Relaxed structures: amorphous Y0.8In0.2O1.5 on 4H-SiC

The learned potential PET-MAD made the insulator by melting and quenching. DFT then relaxed each cell, the stacks only partly.

A cell of the glass alone (8 In, 60 O and 32 Y atoms), relaxed in r2SCAN:
100
Lattice="11.554 0.0048 -0.32 0.0048 11.3756 -0.2621 -0.32 -0.2621 11.3008" pbc="T T T"
O 10.963 10.29 -0.202
Y 6.08 4.947 -0.12
O 2.424 9.868 -0.145
O -0.009 6.951 0.246
O 4.912 1.05 0.297
O 5.252 9.732 0.335
O 2.084 1.155 0.457
O 10.81 4.321 0.528
O 2.127 3.857 0.641
O 5.504 6.975 0.572
Y 7.107 8.585 0.711
In 0.88 8.776 0.716
O 7.832 11.035 0.847
In 9.823 6.271 1.063
O 2.705 7.362 1.054
Y 9.952 0.601 1.177
Y 6.714 1.78 1.239
Y 3.68 11.082 1.238
O 8.829 2.5 1.294
O 5.852 3.767 1.639
Y 1.534 5.676 1.812
O 9.093 8.09 1.931
Y 1.821 2.374 2.339
O 8.413 5.368 2.523
O 11.327 1.905 2.633
Y 4.471 7.524 2.641
O 0.601 9.202 2.672
O 11.212 5.85 2.774
Y 10.005 3.776 2.906
O 6.521 8.682 2.862
O 3.726 9.586 3.012
O 9.683 11.172 3.015
Y 7.557 10.585 3.185
O 6.082 0.873 3.264
O 3.135 1.019 3.325
In 10.358 9.203 3.303
Y 6.663 4.327 3.534
O 2.036 4.146 3.589
O 2.48 6.935 3.725
Y 7.887 7.135 3.865
O 5.761 6.318 3.967
O 8.197 2.823 4.295
In 4.466 11.059 4.317
Y 1.961 8.964 4.354
Y 11.203 0.864 4.659
O 8.794 8.959 4.702
Y 0.958 5.729 4.968
O 0.106 10.139 5.139
O 10.793 4.109 5.172
O 6.654 10.887 5.203
In 6.519 1.721 5.291
Y 3.256 3.083 5.333
O 5.461 3.717 5.285
O 7.896 5.449 5.378
O 3.353 9.971 5.816
O 4.524 1.233 5.915
O 1.514 1.654 5.968
Y 8.891 3.75 6.244
O 1.025 7.737 6.193
Y 5.802 5.883 6.256
O 10.245 1.634 6.415
O 1.832 4.494 6.442
Y 7.684 9.59 6.6
O 3.869 6.445 6.929
O 6.878 7.669 6.984
In -0.012 9.365 7.112
O 7.427 2.175 7.156
Y 0.405 3.074 7.297
Y 2.93 0.61 7.437
O 9.759 10.273 7.389
O 3.612 3.028 7.521
Y 3.063 8.38 7.454
O 1.657 10.355 7.968
Y 9.114 1.056 8.205
Y 2.941 4.994 8.319
Y 5.599 2.746 8.384
O 6.286 5 8.37
O 9.513 7.143 8.528
O 9.793 3.32 8.552
O 7.576 10.82 8.564
In 7.56 6.601 8.836
O 4.413 9.096 8.927
O 4.475 0.872 9.003
O 0.803 4.537 9.038
O 1.451 1.684 9.137
O 2.264 7.026 9.15
O -0.052 8.827 9.243
Y 0.025 6.619 9.351
Y 9.338 9.264 9.423
Y 5.653 10.609 9.751
Y 0.774 10.95 9.939
O 4.113 3.882 10.002
O 7.383 8.378 9.964
O 10.228 1.216 10.268
O 6.713 2.638 10.389
In 3.239 2.042 10.538
Y 0.236 3.014 10.532
Y 8.749 3.339 10.605
Y 3.594 7.939 10.681
O 7.955 5.464 10.834

A cell of the glass alone (8 In, 60 O and 32 Y atoms), relaxed in r2SCAN:
100
Lattice="11.8019 -0.0696 -0.1062 -0.0696 11.4388 0.0385 -0.1062 0.0385 11.5196" pbc="T T T"
Y 7.124 8.109 0.195
In 1.396 1.809 0.335
In 6.515 4.739 0.346
Y 3.768 6.93 0.407
O 2.378 8.715 0.359
Y 9.832 2.585 0.581
O 4.45 4.576 0.556
Y 9.924 9.839 0.646
O 6.476 0.625 1.328
O 7.896 3.502 1.289
O 9.853 0.573 1.368
O 5.274 8.431 1.466
O 7.355 6.323 1.591
O 8.015 9.489 1.687
O 1.373 0.457 1.905
O 1.932 3.079 2.035
O 11.576 9.55 2.039
O 10.561 3.855 2.201
Y 2.045 9.838 2.248
O 9.881 7.059 2.519
Y 3.891 4.017 2.596
O 3.649 6.273 2.595
Y 5.86 10.353 2.639
Y 8.867 5.094 2.794
Y 6.831 2.199 2.859
Y 11.134 0.109 3.065
Y 5.705 6.754 3.076
O 6.045 4.481 3.185
In 8.459 8.224 3.444
O 4.692 2.058 3.54
In 0.515 4.003 3.452
O 3.762 10.772 3.555
Y 2.416 1.428 3.728
O 0.662 6.006 3.688
Y 11.521 7.895 3.693
O 1.901 8.478 3.92
O 6.494 8.657 4.052
O 6.969 0.273 4.295
O 8.204 3.355 4.301
O 9.729 9.606 4.314
O 0.308 2.114 4.364
O 2.709 4.072 4.478
O 1.016 11.026 4.466
O 8.257 6.286 4.726
Y 2.56 6.458 4.68
O 9.95 0.727 4.932
O 5.168 6.261 5.216
Y 6.718 4.681 5.397
Y 5.178 0.94 5.48
Y 2.669 9.984 5.536
In 9.656 2.666 5.565
In 8.486 10.748 5.606
O 11.287 7.518 5.848
O 10.838 4.308 5.866
O 3.026 1.346 5.972
Y 5.553 8.354 6.079
Y 0.103 0.567 6.176
O 3.29 8.014 6.206
O 4.723 10.414 6.429
O 5.754 2.885 6.456
Y 3.579 3.735 6.479
Y 9.712 6.076 6.622
O 2.011 5.504 6.77
O 7.35 9.667 7.004
O 1.256 10.472 7.22
In 11.516 8.957 7.263
O 9.073 2.013 7.439
O 7.718 5.085 7.387
O 10.188 10.64 7.429
Y 0.498 4.129 7.646
O 0.242 1.902 7.844
O 4.43 5.174 8.041
Y 3.003 6.905 8.115
O 9.791 7.754 8.146
O 2.53 3.203 8.246
O 5.237 7.929 8.21
Y 7.254 2.717 8.409
O 10.885 5.29 8.562
Y 5.307 10.274 8.609
Y 2.222 1.062 8.733
Y 6.218 6.017 8.744
Y 8.663 9.485 8.823
O 6.268 0.83 8.973
O 0.768 8.193 9.084
Y 10.427 1.165 9.175
O 3.334 10.6 9.301
Y 10.89 6.944 9.812
O 6.155 4.038 9.886
Y 3.739 4.037 9.99
O 0.697 0.083 10.161
O 8.563 2.138 10.21
O 2.723 6.029 10.155
In 1.685 9.749 10.18
O 6.812 9.749 10.167
O 9.3 10.957 10.284
O 2.886 2.083 10.605
O 11.405 2.484 10.758
O 5.741 6.627 10.8
O 9.256 8.135 10.802
Y 7.321 0.432 10.89

A cell of the glass alone (8 In, 60 O and 32 Y atoms), relaxed in r2SCAN:
100
Lattice="11.1369 -0.197 -0.0928 -0.197 11.5354 0.1923 -0.0928 0.1923 11.6037" pbc="T T T"
O 8.226 2.428 0.13
O 8 10.921 0.43
Y 1.503 0.151 0.751
O 0.607 4.068 0.8
O 9.37 8.416 0.844
O 2.706 2.109 0.868
O 1.118 7.288 1.033
O 5.231 0.19 1.067
O 6.018 6.626 1.092
Y 3.251 7.507 1.105
O 9.105 5.444 1.378
Y 7.161 1.223 1.592
Y 5.606 4.553 1.583
O 3.542 5.162 1.949
O 6.251 9.395 2.094
In 1.459 2.99 2.348
Y 10.563 7.139 2.259
Y 8.475 9.761 2.432
O 2.292 10.351 2.423
O 0.456 1.183 2.45
O 6.024 2.692 2.688
Y 4.448 10.331 2.916
O 3.987 7.751 3.106
O 8.392 0.372 3.171
In 6.129 7.436 3.156
O 8.198 7.715 3.218
In 8.59 4.873 3.367
O 10.537 9.063 3.359
O 6.581 5.178 3.751
In 3.178 5.835 3.959
Y 10.233 1.21 4.061
O 1.911 3.936 4.079
In 1.147 10.048 4.13
O 9.799 3.345 4.16
O 10.026 6.103 4.232
O 1.488 6.804 4.621
O 5.298 11.196 4.639
Y 5.423 3.142 4.743
O 0.675 0.104 5.148
O 5.799 8.027 5.134
In 7.483 0.091 5.213
Y 9.117 7.962 5.238
Y 0.324 4.941 5.277
O 8.669 10.044 5.376
O 4.365 5.024 5.543
O 2.61 9.593 5.544
O 6.879 2.074 5.848
O 9.423 1.05 6.13
O 4.061 2.181 6.197
Y 4.746 9.684 6.26
Y 2.359 0.775 6.442
Y 5.924 6.382 6.614
Y 1.633 7.83 6.623
O 10.842 8.5 6.564
Y 8.618 2.944 7.012
O 10.048 4.705 6.972
Y 10.182 10.68 6.988
O 1.653 5.578 7.136
O 7.956 7.466 7.052
O 1.375 2.624 7.243
O 6.461 10.782 7.191
Y 3.32 3.945 7.497
O 7.29 4.789 7.466
Y 5.613 1.098 7.78
O 5.307 8.217 7.759
O 3.658 11.122 7.868
O 0.863 11.418 8.235
Y 8.95 6.097 8.433
Y 7.372 9.129 8.396
In 0.418 4.423 8.451
O 4.767 5.563 8.482
O 7.369 2.295 8.646
O 2.337 8.283 8.714
O 4.567 2.678 8.883
O 8.884 10.789 8.915
O 10.08 2.756 9.238
Y 0.834 1.641 9.357
Y 6.22 4.114 9.379
In 2.407 10.31 9.464
O 1.982 3.62 9.606
Y 4.362 7.531 9.558
O 9.102 7.994 9.683
O 10.772 5.595 9.78
O 5.979 0.41 9.982
Y 8.501 1.124 10.102
O 7.91 5.351 10.283
O 6.423 8.472 10.286
O 2.55 0.566 10.414
Y 0.899 7.514 10.424
O 0.77 9.677 10.744
Y 9.812 9.897 10.732
O 2.849 6.495 10.841
O 10.772 0.481 10.897
Y 4.332 1.687 10.947
O 3.793 9.213 11.138
O 4.893 3.852 11.337
Y 9.684 4.176 11.338
Y 2.568 4.446 11.494
Y 7.809 7.175 11.538
Y 5.804 10.236 11.509

A cell of the glass alone (8 In, 60 O and 32 Y atoms), relaxed in r2SCAN:
100
Lattice="11.5859 0.1091 0.3025 0.1091 11.1641 -0.3499 0.3025 -0.3499 11.3479" pbc="T T T"
O 2.369 6.683 0.072
O 7.377 8.945 0.396
O 5.166 1.007 0.54
O 4.191 4.438 0.487
O 7.574 6.234 0.571
O 10.736 6.651 0.556
Y 3.218 10.86 0.664
O 8.508 0.67 0.812
In 8.731 2.658 0.839
O 6.847 3.523 0.794
O 10.538 9.486 0.815
O 1.238 3.922 0.96
O 0.52 1.002 1.108
Y 5.514 7.685 1.344
O 4.876 9.702 1.428
Y 6.772 10.854 1.413
Y 9.045 7.985 1.535
O 1.73 9.421 1.579
In 2.607 5.445 1.69
Y 4.84 2.833 1.883
Y 10.929 5.06 2.128
Y 11.478 10.663 2.427
Y 7.556 5.071 2.512
Y 1.477 2.356 2.573
O 3.779 6.955 2.59
O 3.368 1.306 2.742
O 9.165 3.574 2.696
O 0.825 6.266 3.04
O 8.063 9.251 3.139
O 6.373 6.747 3.171
O 3.029 4.085 3.298
O 9.367 6.51 3.254
Y 2.236 8.293 3.399
O 5.905 3.936 3.452
O 6.744 1.007 3.696
O 11.586 3.703 3.911
O 0.871 0.766 4.052
O 11.664 9.216 4.092
O 9.815 0.365 4.167
Y 4.649 5.76 4.304
Y 9.893 2.469 4.533
In 8.08 10.863 4.512
O 3.321 9.828 4.558
Y 1.417 4.735 4.826
Y 10.851 7.359 4.842
Y 7.445 7.697 4.877
Y 2.859 0.757 5.015
In 6.233 2.633 5.064
O 2.617 6.529 5.205
O 5.333 7.364 5.697
O 6.761 9.759 5.71
Y 11.396 10.833 5.703
O 7.542 5.683 5.795
O 8.13 2.731 5.918
O 4.71 1.509 6.08
O 5.145 4.342 6.079
Y 4.643 9.36 6.186
O 2.139 3.162 6.284
O 11.386 5.772 6.32
O 9.234 7.741 6.306
O 0.329 8.586 6.379
O 10.729 1.832 6.472
O 9.163 10.935 6.559
O 1.576 0.338 6.948
In 3.984 3.132 7.215
Y 9.186 5.398 7.175
Y 1.852 7.053 7.191
In 5.947 5.966 7.271
Y 0.581 2.285 7.632
O 3.08 8.741 7.593
Y 8.875 1.902 7.764
Y 7.414 10.108 7.826
In 10.425 8.344 8.046
O 3.939 6.101 8.248
O 6.518 7.99 8.249
O 5.146 10.345 8.325
O 10.135 3.681 8.388
Y 1.973 10.414 8.629
O 7.338 5.218 8.729
O 7.248 1.042 8.962
O 9.769 6.578 8.988
O 1.215 6.239 9.146
O 4.668 3.252 9.152
O 8.965 9.317 9.211
O 1.349 3.499 9.343
Y 4.491 8.11 9.262
O 11.881 9.149 9.517
O 11.514 0.864 9.68
Y 5.117 1.068 9.77
Y 2.999 4.889 9.878
Y 7.814 7.304 9.9
Y 11.077 5.04 10.006
O 2.851 0.833 10.312
O 2.928 9.179 10.322
Y 10.343 10.483 10.474
Y 6.33 4.535 10.593
O 5.624 6.679 10.6
In 1.009 2.005 10.823
Y 1.126 7.803 10.999
O 10.668 3.334 11.496

A cell of the glass alone (8 In, 60 O and 32 Y atoms), relaxed in r2SCAN:
100
Lattice="11.2933 0.1949 -0.0135 0.1949 11.5965 0.2332 -0.0135 0.2332 11.4273" pbc="T T T"
O 1.592 4.086 0.3
Y 1.786 2.005 0.565
O 10.795 2.365 0.599
O 10.413 5.302 0.578
Y 0.834 6.48 0.697
Y 5.444 7.227 0.69
O 3.13 6.733 0.821
Y 4.02 10.548 0.791
O 7.219 5.874 1.062
Y 7.754 9.916 1.05
O 10.16 10.55 1.068
O 5.94 11.423 1.298
Y 9.208 1.058 1.353
O 7.262 2.228 1.709
O 9.034 8.043 1.664
Y 6.009 4.087 1.972
Y 10.993 4.015 2.236
O 6.359 8.59 2.217
O 1.122 8.269 2.422
In 10.436 9.148 2.743
O 1.497 2.388 2.751
O 5.026 6.075 2.786
O 3.804 10.079 2.826
O 4.761 2.423 2.876
O 0.825 5.545 3.024
O 8.209 11.079 3.03
Y 6.121 0.775 3.068
Y 2.84 6.386 3.094
Y 7.917 6.708 3.072
O 9.887 2.063 3.297
O 9.453 5.027 3.483
Y 2.004 9.757 3.879
O 11.216 10.875 3.914
O 6.867 4.545 4.02
Y 5.352 9.066 4.062
Y 3.232 2.626 4.336
O 9.604 7.8 4.31
Y 0.46 1.249 4.375
O 2.467 0.373 4.499
Y 8.506 3.259 4.504
O 3.282 4.797 4.643
O 3.504 7.943 4.567
O 6.721 7.47 4.949
O 7.364 1.327 5.003
Y 5.333 5.602 5.037
Y 10.743 5.998 5.009
Y 9.204 11.43 4.969
O 5.384 10.936 5.371
O 1.365 2.844 5.813
O 9.791 3.978 6.05
O 10.417 0.935 6.053
O 1.933 9.639 6.093
O 4.657 2.563 6.196
In 8.37 8.131 6.2
O 9.463 9.852 6.383
O 1.169 6.51 6.481
In 3.347 11.177 6.532
In 2.803 7.809 6.585
Y 5.988 0.785 6.699
Y 2.267 4.575 6.904
O 4.051 6.08 6.872
O 9.644 6.648 6.895
O 6.575 5.042 7.322
Y 11.369 10.561 7.312
O 1.519 0.359 7.488
Y 0.037 2.19 7.572
Y 8.78 4.784 7.773
O 7.034 8.143 7.837
In 5.254 3.538 7.959
In 5.528 6.793 8.129
O 4.119 8.615 8.054
O 0.415 4.408 8.221
O 7.433 11.234 8.275
O 4.47 11.523 8.282
Y 11.3 6.962 8.565
O 3.43 3.943 8.701
O 0.933 8.867 8.685
O 9.465 2.858 8.836
O 6.422 2.134 8.876
In 8.475 0.99 9.05
Y 6.184 9.67 9.123
O 10.454 11.471 9.117
In 2.563 0.613 9.275
O 9.535 5.782 9.513
O 1.092 2.053 9.787
O 1.766 6.495 9.899
Y 2.91 8.412 9.883
O 4.836 6.644 10.046
Y 10.902 4.054 10.291
Y 3.382 5.043 10.592
Y 11.252 10.232 10.666
O 10.796 8.102 10.792
O 7.378 8.758 10.783
O 2.138 10.481 10.822
O 4.722 9.313 10.884
O 7.889 0.681 11.01
O 3.621 1.205 11.044
Y 5.896 1.862 11.145
Y 8.834 7.037 11.208
O 5.033 3.861 11.489

A cell of the glass alone (8 In, 60 O and 32 Y atoms), relaxed in r2SCAN:
100
Lattice="11.7266 0.0982 0.386 0.0982 11.2075 -0.419 0.386 -0.419 11.2498" pbc="T T T"
O 0.536 11.112 -0.206
Y 4.543 4.032 0.351
O 6.363 7.749 0.464
O 9.431 4.839 0.824
O 9.811 7.694 0.915
O 3.606 8.533 0.933
O 0.966 8.796 1.016
O 2.862 2.916 1.112
O 0.899 5.7 1.12
Y 5.431 9.782 1.181
O 3.389 0.026 1.261
Y 10.651 9.731 1.34
In 8.022 0.555 1.383
O 3.997 5.959 1.44
In 2.139 7.277 1.895
Y 7.706 3.842 1.968
O 5.556 3.315 2.229
Y 10.471 6.095 2.233
Y 1.833 10.556 2.303
In 5.762 6.829 2.354
O 8.694 10.212 2.352
Y 4.158 1.589 2.626
Y 1.625 3.968 2.62
O 7.731 6.052 2.646
O 6.127 0.476 2.678
O 8.926 1.967 2.741
O 1.159 1.657 3.06
O 5.867 8.854 3.216
O 11.423 10.658 3.35
O 11.148 4.178 3.52
O 1.972 8.681 3.66
O 1.673 5.92 3.758
O 3.153 3.181 4.035
Y 8.149 8.968 3.982
Y 10.79 1.956 4.055
O 3.299 0.156 4.153
O 7.38 3.712 4.288
O 5.187 6.134 4.272
O 9.922 6.777 4.278
Y 7.467 1.432 4.385
Y 5.141 3.951 4.501
Y 3.33 7.263 4.783
Y 5.129 10.505 4.778
Y 7.995 5.714 4.891
In 2.037 1.687 5.125
O 5.423 1.693 5.135
O 7.315 10.694 5.07
Y 11.838 9.516 5.203
Y 11.507 5.426 5.399
O 9.668 9.454 5.533
O 9.373 1.581 5.725
O 0.253 3.054 5.707
O 7.507 7.571 5.992
O 4.246 8.863 5.969
O 1.074 -0.094 6.076
O 9.507 5.013 6.373
O 5.149 4.092 6.649
O 11.586 7.42 6.599
O 2.737 6.541 6.655
O 2.881 2.064 7.081
Y 9.461 7.782 7.066
Y 8.611 -0.1 7.17
Y 5.236 2.048 7.305
In 9.412 3.128 7.265
Y 2.72 10.853 7.33
Y 5.806 8.232 7.427
O 4.849 -0.086 7.51
O 7.543 1.997 7.706
Y 0.861 2.691 7.867
Y 3.777 5.1 7.865
Y 1.204 7.136 7.957
O 9.987 9.802 8.119
O 7.247 9.887 8.072
O 1.258 4.856 8.33
O 5.383 6.394 8.419
O 1.39 9.268 8.413
O 10.472 1.829 8.73
O 1.249 0.894 8.952
O 8.816 7.382 9.204
O 9.213 4.219 9.267
Y 11.48 10.844 9.336
O 4.928 8.805 9.617
Y 5.459 -0.257 9.727
In 8.508 9.347 9.705
O 3.332 -0.197 9.847
O 5.488 2.049 9.82
Y 7.505 2.88 9.76
O 2.508 6.94 9.823
O 3.773 4.557 10.006
O 0.734 3.014 10.445
In 1.743 4.942 10.397
Y 4.863 6.742 10.522
Y 2.701 9.122 10.47
In 10.386 3.036 10.619
O 9.941 10.331 10.909
O 7.11 10.403 10.895
Y 2.128 1.154 11.006
Y 8.6 6.129 11.012
O 6.977 4.453 11.226
O 8.612 1.932 11.356

A periodic stack with two interfaces, and hydrogen caps where the channel is cut (120 C, 24 H, 8 In, 72 O, 120 Si and 32 Y atoms), relaxed in r2SCAN:
376
Lattice="9.2284 5.328 0 -9.2284 5.328 0 0 0 47.7534" pbc="T T T"
Si -6.146 5.369 0.001
Si 4.61 7.976 0.061
C 7.691 4.441 0.546
C -0.025 1.774 0.575
C 3.061 1.796 0.629
C -4.616 4.443 0.63
C 1.517 4.434 0.615
C -7.709 4.465 0.581
C -1.568 4.456 0.642
C 4.589 4.465 0.584
C -3.088 7.133 0.629
C 0.011 7.087 0.635
C 6.15 7.075 0.642
C 3.052 7.113 0.665
Si -0.002 1.776 2.474
Si 3.073 1.787 2.5
Si -4.613 4.447 2.506
Si -1.543 4.449 2.506
Si 1.535 4.442 2.492
Si 7.693 4.449 2.465
Si -7.698 4.452 2.481
Si 4.611 4.451 2.481
Si -3.078 7.114 2.499
Si 0.004 7.102 2.504
Si 3.069 7.107 2.518
Si 6.155 7.097 2.509
C -1.538 0.888 3.142
C 1.538 0.888 3.142
C -6.152 3.552 3.142
C -3.076 3.552 3.142
C 0 3.552 3.142
C 3.076 3.552 3.142
C 6.152 3.552 3.142
C -4.614 6.216 3.142
C -1.538 6.216 3.142
C 1.538 6.216 3.142
C 4.614 6.216 3.142
C 0 8.88 3.142
Si -1.538 0.888 5.036
Si 1.538 0.888 5.036
Si -6.152 3.552 5.036
Si -3.076 3.552 5.036
Si 0 3.552 5.036
Si 3.076 3.552 5.036
Si 6.152 3.552 5.036
Si -4.614 6.216 5.036
Si -1.538 6.216 5.036
Si 1.538 6.216 5.036
Si 4.614 6.216 5.036
Si 0 8.88 5.036
C -3.076 1.776 5.666
C 0 1.776 5.666
C 3.076 1.776 5.666
C -7.69 4.44 5.666
C -4.614 4.44 5.666
C -1.538 4.44 5.666
C 1.538 4.44 5.666
C 4.614 4.44 5.666
C 7.69 4.44 5.666
C -3.076 7.104 5.666
C 0 7.104 5.666
C 3.076 7.104 5.666
Si -3.076 1.776 7.554
Si 0 1.776 7.554
Si 3.076 1.776 7.554
Si -7.69 4.44 7.554
Si -4.614 4.44 7.554
Si -1.538 4.44 7.554
Si 1.538 4.44 7.554
Si 4.614 4.44 7.554
Si 7.69 4.44 7.554
Si -3.076 7.104 7.554
Si 0 7.104 7.554
Si 3.076 7.104 7.554
C 0 0 8.178
C -4.614 2.664 8.178
C -1.538 2.664 8.178
C 1.538 2.664 8.178
C 4.614 2.664 8.178
C -6.152 5.328 8.178
C -3.076 5.328 8.178
C 0 5.328 8.178
C 3.076 5.328 8.178
C 6.152 5.328 8.178
C -1.538 7.992 8.178
C 1.538 7.992 8.178
Si 0 0 10.071
Si -4.614 2.664 10.071
Si -1.538 2.664 10.071
Si 1.538 2.664 10.071
Si 4.614 2.664 10.071
Si -6.152 5.328 10.071
Si -3.076 5.328 10.071
Si 0 5.328 10.071
Si 3.076 5.328 10.071
Si 6.152 5.328 10.071
Si -1.538 7.992 10.071
Si 1.538 7.992 10.071
C -3.076 1.776 10.702
C 0 1.776 10.702
C 3.076 1.776 10.702
C -7.69 4.44 10.702
C -4.614 4.44 10.702
C -1.538 4.44 10.702
C 1.538 4.44 10.702
C 4.614 4.44 10.702
C 7.69 4.44 10.702
C -3.076 7.104 10.702
C 0 7.104 10.702
C 3.076 7.104 10.702
H -3.076 1.776 11.772
H 0 1.776 11.772
H 3.076 1.776 11.772
H -7.69 4.44 11.772
H -4.614 4.44 11.772
H -1.538 4.44 11.772
H 1.538 4.44 11.772
H 4.614 4.44 11.772
H 7.69 4.44 11.772
H -3.076 7.104 11.772
H 0 7.104 11.772
H 3.076 7.104 11.772
H -3.076 1.776 15.632
H 0 1.776 15.632
H 3.076 1.776 15.632
H -7.69 4.44 15.632
H -4.614 4.44 15.632
H -1.538 4.44 15.632
H 1.538 4.44 15.632
H 4.614 4.44 15.632
H 7.69 4.44 15.632
H -3.076 7.104 15.632
H 0 7.104 15.632
H 3.076 7.104 15.632
C -3.076 1.776 16.702
C 0 1.776 16.702
C 3.076 1.776 16.702
C -7.69 4.44 16.702
C -4.614 4.44 16.702
C -1.538 4.44 16.702
C 1.538 4.44 16.702
C 4.614 4.44 16.702
C 7.69 4.44 16.702
C -3.076 7.104 16.702
C 0 7.104 16.702
C 3.076 7.104 16.702
Si 0 0 17.333
Si -4.614 2.664 17.333
Si -1.538 2.664 17.333
Si 1.538 2.664 17.333
Si 4.614 2.664 17.333
Si -6.152 5.328 17.333
Si -3.076 5.328 17.333
Si 0 5.328 17.333
Si 3.076 5.328 17.333
Si 6.152 5.328 17.333
Si -1.538 7.992 17.333
Si 1.538 7.992 17.333
C 0 0 19.227
C -4.614 2.664 19.227
C -1.538 2.664 19.227
C 1.538 2.664 19.227
C 4.614 2.664 19.227
C -6.152 5.328 19.227
C -3.076 5.328 19.227
C 0 5.328 19.227
C 3.076 5.328 19.227
C 6.152 5.328 19.227
C -1.538 7.992 19.227
C 1.538 7.992 19.227
Si -3.076 1.776 19.85
Si 0 1.776 19.85
Si 3.076 1.776 19.85
Si -7.69 4.44 19.85
Si -4.614 4.44 19.85
Si -1.538 4.44 19.85
Si 1.538 4.44 19.85
Si 4.614 4.44 19.85
Si 7.69 4.44 19.85
Si -3.076 7.104 19.85
Si 0 7.104 19.85
Si 3.076 7.104 19.85
C -3.076 1.776 21.738
C 0 1.776 21.738
C 3.076 1.776 21.738
C -7.69 4.44 21.738
C -4.614 4.44 21.738
C -1.538 4.44 21.738
C 1.538 4.44 21.738
C 4.614 4.44 21.738
C 7.69 4.44 21.738
C -3.076 7.104 21.738
C 0 7.104 21.738
C 3.076 7.104 21.738
Si -1.538 0.888 22.369
Si 1.538 0.888 22.369
Si -6.152 3.552 22.369
Si -3.076 3.552 22.369
Si 0 3.552 22.369
Si 3.076 3.552 22.369
Si 6.152 3.552 22.369
Si -4.614 6.216 22.369
Si -1.538 6.216 22.369
Si 1.538 6.216 22.369
Si 4.614 6.216 22.369
Si 0 8.88 22.369
C -1.538 0.888 24.262
C 1.538 0.888 24.262
C -6.152 3.552 24.262
C -3.076 3.552 24.262
C 0 3.552 24.262
C 3.076 3.552 24.262
C 6.152 3.552 24.262
C -4.614 6.216 24.262
C -1.538 6.216 24.262
C 1.538 6.216 24.262
C 4.614 6.216 24.262
C 0 8.88 24.262
Si -0.002 1.775 24.902
Si 3.085 1.787 24.893
Si -7.683 4.443 24.908
Si -4.618 4.431 24.904
Si -1.534 4.44 24.901
Si 1.539 4.446 24.906
Si 4.612 4.442 24.922
Si 7.696 4.444 24.913
Si -3.071 7.105 24.913
Si 0.004 7.105 24.92
Si 3.076 7.101 24.901
Si 6.152 7.099 24.898
C 0.002 1.764 26.783
C 3.109 1.8 26.757
C -7.656 4.441 26.789
C -4.62 4.393 26.786
C -1.529 4.42 26.777
C 1.536 4.436 26.782
C 4.618 4.432 26.818
C -3.049 7.083 26.806
C 0.019 7.096 26.821
C 3.074 7.072 26.768
C 6.158 7.067 26.768
C -1.512 9.764 26.802
Si -1.556 2.644 27.406
Si 1.552 2.661 27.378
Si -9.18 5.331 27.447
Si -3.084 5.283 27.389
Si 6.166 5.308 27.448
Si -6.114 5.378 27.413
Si 4.609 7.919 27.433
Si 1.58 7.997 27.437
Si 0 5.314 27.462
Si 3.061 5.322 27.469
Si -4.574 7.991 27.463
Si -1.507 8.002 27.453
O -1.642 2.651 29.036
O 1.533 2.654 28.992
O -3.145 5.178 29.011
O -6.064 5.571 29.011
O 4.641 7.7 29.045
O 6.19 5.232 29.086
O -9.089 5.3 29.081
O -0.007 5.275 29.098
O 3.015 5.344 29.108
O -4.461 7.969 29.1
O 1.669 8.014 29.063
O -1.507 8.071 29.098
Y -0.033 3.193 30.404
Y -3.37 3.478 30.427
Y -2.778 6.793 30.424
Y -7.175 4.498 30.453
Y 7.835 4.609 30.456
Y 3.133 2.444 30.592
Y 4.545 5.652 30.624
Y 1.174 6.465 30.607
O 1.532 4.289 31.239
O -5.263 3.899 31.414
O -1.683 4.604 31.35
O 0.433 8.651 31.41
O 1.48 1.162 31.555
O 6.494 6.457 31.638
O -4.474 6.702 31.664
O -2.23 8.521 31.918
O 4.02 4.001 32.084
O 3.059 6.595 32.058
O 0.372 6.187 33.059
Y 2.16 4.778 33.217
In -3.959 8.026 33.242
Y 3.837 8.279 33.244
Y -0.445 8.263 33.339
Y -1.338 4.71 33.459
Y 1.42 0.936 33.706
In 6.795 6.355 33.742
O -3.148 3.176 33.816
O 0.418 3.206 33.848
O 8.631 5.246 33.985
O -2.274 6.806 34.003
O 2.094 9.293 34.166
O -5.723 7.18 34.398
O 5.768 4.559 34.531
O 4.131 7.128 35.407
O 2.251 4.802 35.524
O -1.852 1.628 35.852
O -1.414 4.649 35.861
In 4.307 5.036 35.896
O -0.273 8.182 35.9
In -1.808 6.715 36.002
Y 0.579 3.416 36.096
Y 2.163 8.03 36.083
O 1.273 1.152 36.195
Y -3.246 3.25 36.194
In -5.637 6.231 36.208
Y 8.481 5.19 36.339
O -5.541 4.25 36.84
O -3.659 6.744 36.949
O 4.26 4.039 37.711
O 2.502 7.191 37.988
O 0.596 4.321 38.079
O 7.285 4.675 38.12
O -3.027 3.465 38.379
Y -3.122 8.213 38.648
Y 2.598 5.131 38.674
Y -5.207 3.059 39.02
Y -1.271 4.552 39.237
O -1.922 6.588 39.739
O 4.526 6.445 39.857
In 6.457 5.626 40.022
O 6.053 3.66 40.615
O 2.424 4.778 40.729
O 2.852 8.685 40.746
O -0.446 3.557 40.922
In -1.171 1.748 41.686
Y 3.277 6.501 41.885
Y -1.946 7.562 41.932
Y 1.481 3.484 42.126
Y 1.459 9.648 42.126
O 0.759 1.217 42.356
O -0.612 9.064 42.771
O 4.834 5.967 43.329
O -0.9 6.07 43.335
O 2.125 7.853 43.281
O 2.102 5.117 43.385
O -1.411 2.522 43.573
O 2.955 2.521 43.643
O -6.557 5.229 43.638
O -3.254 8.026 43.654
O -3.899 4.074 44.043
Y 3.88 4.291 44.547
Y -4.602 6.414 44.541
In 1.359 1.273 44.588
Y -1.728 4.529 44.645
Y 0.911 6.475 44.578
Y -3.202 1.891 44.656
Y -1.706 9.314 44.706
Y -5.991 3.556 44.861
O -0.03 0.029 45.916
O 6.129 5.291 45.993
O 1.486 2.685 46.068
O 4.56 2.717 46.096
O -1.737 2.773 46.142
O -0.115 5.253 46.107
O -6.084 5.425 46.129
O 2.905 5.45 46.093
O -3.114 5.514 46.113
O -1.36 7.876 46.117
O 1.579 8.016 46.114
O 4.602 7.847 46.212
Si -0.006 0.03 47.585
Si -1.578 2.699 47.736
Si 1.512 2.682 47.678
Si 4.594 2.693 47.715
Si -0.028 5.316 47.725
Si 6.133 5.329 47.666
Si -3.091 5.379 47.721
Si 3.023 5.373 47.701
Si -1.513 7.966 47.724
Si 1.531 8.01 47.737
